Relaxed point defects in PZn2GaN4 (P21)

Each is one defect in a periodic cell, named by the atoms that it adds and removes. Nearby atoms may have rearranged, and its site needn't be the most stable one. Unless it was free, the lattice is the bulk crystal's, which may come from another functional.

Cu in place of one Ga atom (CuGa7N32P8Zn16, charge -2), loosely relaxed in r2SCAN:
64
Lattice="-5.3421 5.0852 6.2793 5.3421 5.0852 -6.2793 -5.3227 5.0852 -6.2999" pbc="T T T"
Zn 0.928 7.637 -9.42
Zn -0.915 10.191 -9.442
Zn -3.504 10.175 -7.95
N -3.278 7.133 -7.808
N 2.063 7.117 -7.797
P -1.704 7.67 -7.838
N -1.692 9.323 -7.827
N -3.292 12.174 -7.812
N -0.909 7.189 -6.489
Ga 4.395 5.073 -6.264
Cu -0.907 5.173 -6.25
Ga -4.367 7.612 -6.301
Ga 0.935 7.606 -6.299
Ga -0.939 10.159 -6.291
Ga -4.369 12.71 -6.314
N -4.412 9.572 -6.084
N 3.331 4.575 -4.752
P 1.741 5.069 -4.753
N -3.677 6.722 -4.767
N 1.694 6.73 -4.78
N -2.039 9.651 -4.781
N -3.669 11.814 -4.781
N -2.1 4.524 -4.721
P -3.601 5.064 -4.696
Zn -1.817 7.568 -4.707
P -3.598 10.172 -4.722
N -4.371 4.546 -3.35
N 1.012 4.541 -3.392
N -4.318 9.634 -3.375
Zn -0.916 5.088 -3.239
Zn -0.91 10.172 -3.161
Zn 0.925 2.551 -3.135
Zn -4.414 7.633 -3.139
Zn 0.93 7.637 -3.144
Zn -6.24 10.186 -3.093
N -6.327 7.077 -2.938
N -0.995 7.089 -2.923
N -6.338 12.193 -2.918
P -1.717 2.55 -1.576
Zn -3.484 5.079 -1.638
P -1.719 7.63 -1.579
P -7.065 7.652 -1.6
N -7.031 9.242 -1.57
Zn -8.754 10.18 -1.588
Zn -3.527 10.168 -1.598
N -1.645 4.193 -1.521
N -3.281 7.104 -1.517
N -1.65 9.273 -1.523
N -0.911 1.949 -0.211
N -6.252 7.024 -0.23
N -0.914 7.035 -0.208
Ga -0.946 5.079 0.013
Ga -4.406 7.655 -0.019
N -4.405 4.504 0.197
N -9.767 9.572 0.204
N -4.302 9.553 0.177
N -2.038 4.581 1.511
N -3.669 6.738 1.503
Zn -1.844 2.551 1.636
P -3.607 5.095 1.563
Zn -1.848 7.636 1.638
Zn -7.165 7.661 1.583
N -4.328 4.556 2.912
N -6.339 7.084 3.358

Cu in place of one Ga atom (CuGa7N32P8Zn16, atomic moments summing to 1.7 μB), loosely relaxed in r2SCAN:
64
Lattice="-5.3421 5.0852 6.2793 5.3421 5.0852 -6.2793 -5.3227 5.0852 -6.2999" pbc="T T T"
Zn -0.907 10.178 -9.451
Zn 0.933 7.628 -9.422
Zn -3.491 10.165 -7.932
N -3.267 7.126 -7.8
N 2.057 7.118 -7.796
P -1.698 7.661 -7.837
N -1.659 9.313 -7.821
N -3.286 12.186 -7.809
N -0.898 7.143 -6.473
Cu -0.942 5.125 -6.301
Ga 4.392 5.087 -6.282
Ga -4.376 7.626 -6.311
Ga 0.954 7.631 -6.296
Ga -0.931 10.153 -6.271
Ga -4.382 12.704 -6.31
N -4.407 9.581 -6.096
N -2.062 4.535 -4.779
N 3.293 4.564 -4.787
N -3.667 6.731 -4.786
N 1.679 6.74 -4.772
N -2.038 9.657 -4.776
N -3.665 11.818 -4.784
P -3.614 5.09 -4.745
P 1.726 5.098 -4.722
Zn -1.826 7.615 -4.676
P -3.602 10.175 -4.728
N -4.323 4.542 -3.387
N 1.001 4.546 -3.382
N -4.328 9.629 -3.382
Zn -0.915 5.092 -3.194
Zn -0.908 10.176 -3.153
Zn 0.926 2.55 -3.127
Zn -4.406 7.635 -3.147
Zn 0.916 7.637 -3.137
Zn -6.235 10.185 -3.131
N -6.329 7.082 -2.933
N -1.004 7.087 -2.918
N -6.326 12.182 -2.908
P -1.721 2.551 -1.575
Zn -3.487 5.089 -1.631
P -7.058 7.595 -1.577
P -1.726 7.633 -1.572
Zn -8.784 10.188 -1.619
Zn -3.5 10.177 -1.635
N -1.659 4.2 -1.525
N -3.291 7.112 -1.516
N -6.988 9.234 -1.511
N -1.67 9.279 -1.521
N -0.916 1.959 -0.207
N -6.248 7.023 -0.215
N -0.921 7.04 -0.204
Ga -0.945 5.082 0.012
Ga -4.396 7.623 -0.015
N -4.402 4.508 0.209
N -9.76 9.578 0.176
N -4.386 9.572 0.184
N -2.033 4.578 1.524
N -3.665 6.74 1.514
Zn -1.845 2.549 1.625
P -3.602 5.099 1.573
Zn -7.17 7.622 1.603
Zn -1.84 7.623 1.641
N -4.317 4.554 2.931
N -6.339 7.091 3.36

Cu in place of one Ga atom (CuGa7N32P8Zn16, charge +2), loosely relaxed in r2SCAN:
64
Lattice="-5.3421 5.0852 6.2793 5.3421 5.0852 -6.2793 -5.3227 5.0852 -6.2999" pbc="T T T"
Zn 0.965 7.631 -9.425
Zn -0.833 10.238 -9.434
Zn -3.451 10.123 -7.917
N 2.062 7.118 -7.806
N -3.252 7.158 -7.817
P -1.68 7.674 -7.848
N -1.605 9.333 -7.842
N -3.316 12.174 -7.758
N -0.875 7.19 -6.483
Ga -4.389 7.655 -6.354
Ga 4.269 5.117 -6.311
Ga 0.995 7.641 -6.294
Ga -4.479 12.673 -6.295
Cu -0.69 5.273 -6.226
Ga -0.888 10.078 -6.243
N -4.41 9.592 -6.111
P -3.766 5.103 -4.929
N -3.656 6.711 -4.851
N 1.694 6.741 -4.76
N -2.042 9.627 -4.776
N -3.665 11.816 -4.794
N 3.362 4.629 -4.707
P 1.774 5.097 -4.721
Zn -1.804 7.592 -4.692
P -3.591 10.168 -4.745
N -4.176 4.515 -3.497
N 1.043 4.532 -3.378
N -4.332 9.624 -3.398
Zn -6.157 10.317 -3.345
Zn -0.914 10.16 -3.156
Zn -4.384 7.644 -3.149
Zn 0.932 7.648 -3.142
Zn -0.707 5.172 -2.941
N -1.004 7.088 -2.926
N -6.303 12.203 -2.92
N -6.345 7.316 -2.789
Zn -3.468 5.088 -1.672
Zn -8.921 10.267 -1.68
P -1.722 2.55 -1.575
P -1.762 7.632 -1.581
Zn -3.532 10.176 -1.639
N -1.659 4.202 -1.536
N -3.311 7.089 -1.547
N -1.711 9.271 -1.549
P -7.093 7.503 -1.382
N -7.464 9.187 -0.702
N -0.927 1.981 -0.202
N -0.978 7.027 -0.209
N -6.206 6.938 -0.129
Ga -0.961 5.076 0.013
Ga -4.35 7.609 -0.004
N -9.939 9.575 0.088
N -4.359 4.505 0.196
N -4.276 9.532 0.205
N -7.529 9.293 0.64
N -2.021 4.567 1.534
N -3.632 6.738 1.522
P -3.587 5.103 1.564
Zn -7.132 7.498 1.643
Zn -1.844 7.683 1.643
Zn -1.853 2.561 1.677
N -4.317 4.544 2.908
Zn -4.404 7.63 3.131
N -6.319 7.091 3.369

Cu in place of one Ga atom (CuGa7N32P8Zn16, charge -1, atomic moments summing to 0.9 μB), loosely relaxed in r2SCAN:
64
Lattice="-5.3421 5.0852 6.2793 5.3421 5.0852 -6.2793 -5.3227 5.0852 -6.2999" pbc="T T T"
Zn 0.931 7.634 -9.42
Zn -0.906 10.187 -9.44
Zn -3.495 10.168 -7.948
N -3.273 7.127 -7.802
N 2.06 7.119 -7.799
P -1.701 7.659 -7.829
N -1.672 9.312 -7.818
N -3.288 12.176 -7.807
N -0.905 7.153 -6.469
Cu -0.954 5.114 -6.261
Ga 4.389 5.078 -6.271
Ga -4.375 7.62 -6.309
Ga 0.946 7.619 -6.298
Ga -0.933 10.159 -6.28
Ga -4.378 12.707 -6.315
N -4.412 9.576 -6.091
N -2.084 4.54 -4.783
N 3.328 4.575 -4.755
N -3.679 6.729 -4.778
N 1.689 6.733 -4.78
N -2.041 9.655 -4.779
N -3.667 11.819 -4.783
P -3.62 5.082 -4.727
P 1.744 5.078 -4.748
Zn -1.829 7.603 -4.683
P -3.603 10.176 -4.727
N -4.336 4.546 -3.368
N 1.008 4.543 -3.395
N -4.323 9.635 -3.379
Zn -0.914 5.084 -3.221
Zn -0.91 10.177 -3.159
Zn 0.928 2.551 -3.133
Zn -4.41 7.638 -3.138
Zn 0.926 7.632 -3.143
Zn -6.244 10.18 -3.106
N -6.33 7.09 -2.928
N -0.999 7.084 -2.922
N -6.328 12.182 -2.903
P -1.72 2.553 -1.578
Zn -3.484 5.088 -1.634
P -7.063 7.627 -1.578
P -1.721 7.63 -1.575
Zn -8.784 10.18 -1.619
Zn -3.505 10.17 -1.616
N -1.649 4.2 -1.529
N -3.284 7.109 -1.516
N -7.023 9.245 -1.521
N -1.652 9.274 -1.526
N -0.915 1.955 -0.213
N -6.247 7.026 -0.216
N -0.918 7.036 -0.205
Ga -0.946 5.08 0.013
Ga -4.393 7.652 -0.014
N -4.401 4.507 0.197
N -9.769 9.578 0.187
N -4.325 9.568 0.176
N -2.034 4.577 1.52
N -3.662 6.739 1.507
Zn -1.845 2.546 1.632
P -3.604 5.096 1.565
Zn -7.169 7.638 1.591
Zn -1.839 7.633 1.648
N -4.328 4.552 2.911
N -6.34 7.092 3.356

Cu in place of one Ga atom (CuGa7N32P8Zn16, charge +1, atomic moments summing to 2.5 μB), loosely relaxed in r2SCAN:
64
Lattice="-5.3421 5.0852 6.2793 5.3421 5.0852 -6.2793 -5.3227 5.0852 -6.2999" pbc="T T T"
Zn 0.934 7.624 -9.416
Zn -0.908 10.175 -9.44
P -1.715 7.646 -7.856
Zn -3.488 10.166 -7.925
N -3.276 7.12 -7.805
N 2.054 7.117 -7.801
N -1.653 9.291 -7.805
N -3.279 12.197 -7.808
N -0.91 7.094 -6.482
Cu -0.943 5.083 -6.259
Ga 4.389 5.089 -6.284
Ga -4.385 7.631 -6.318
Ga 0.961 7.622 -6.297
Ga -0.924 10.168 -6.27
Ga -4.388 12.707 -6.314
N -4.405 9.585 -6.1
N -2.068 4.558 -4.771
N 3.3 4.563 -4.777
N -3.672 6.732 -4.789
N 1.681 6.741 -4.769
N -2.034 9.663 -4.782
N -3.664 11.825 -4.787
P -3.636 5.098 -4.746
P 1.733 5.102 -4.713
Zn -1.832 7.624 -4.667
P -3.602 10.179 -4.734
N -4.328 4.543 -3.385
N 1.006 4.547 -3.374
N -4.325 9.638 -3.386
Zn -0.903 5.096 -3.173
Zn -6.238 10.179 -3.151
Zn 0.923 2.549 -3.133
Zn -4.403 7.643 -3.144
Zn 0.918 7.638 -3.138
Zn -0.903 10.179 -3.149
N -6.321 7.085 -2.93
N -1.005 7.09 -2.925
N -6.322 12.174 -2.912
P -1.724 2.554 -1.576
Zn -3.483 5.091 -1.627
P -7.054 7.601 -1.573
P -1.725 7.635 -1.574
Zn -8.802 10.19 -1.625
Zn -3.49 10.178 -1.638
N -1.663 4.202 -1.526
N -3.291 7.114 -1.522
N -6.993 9.255 -1.521
N -1.667 9.28 -1.522
N -0.919 1.959 -0.211
N -6.243 7.038 -0.211
N -0.921 7.04 -0.209
Ga -0.945 5.083 0.008
Ga -4.385 7.625 -0.015
N -4.411 4.497 0.21
N -9.758 9.58 0.174
N -4.371 9.58 0.187
N -2.033 4.573 1.52
N -3.664 6.736 1.512
Zn -1.841 2.547 1.62
P -3.603 5.094 1.571
Zn -7.166 7.613 1.61
Zn -1.842 7.618 1.633
N -4.317 4.551 2.928
N -6.341 7.096 3.356
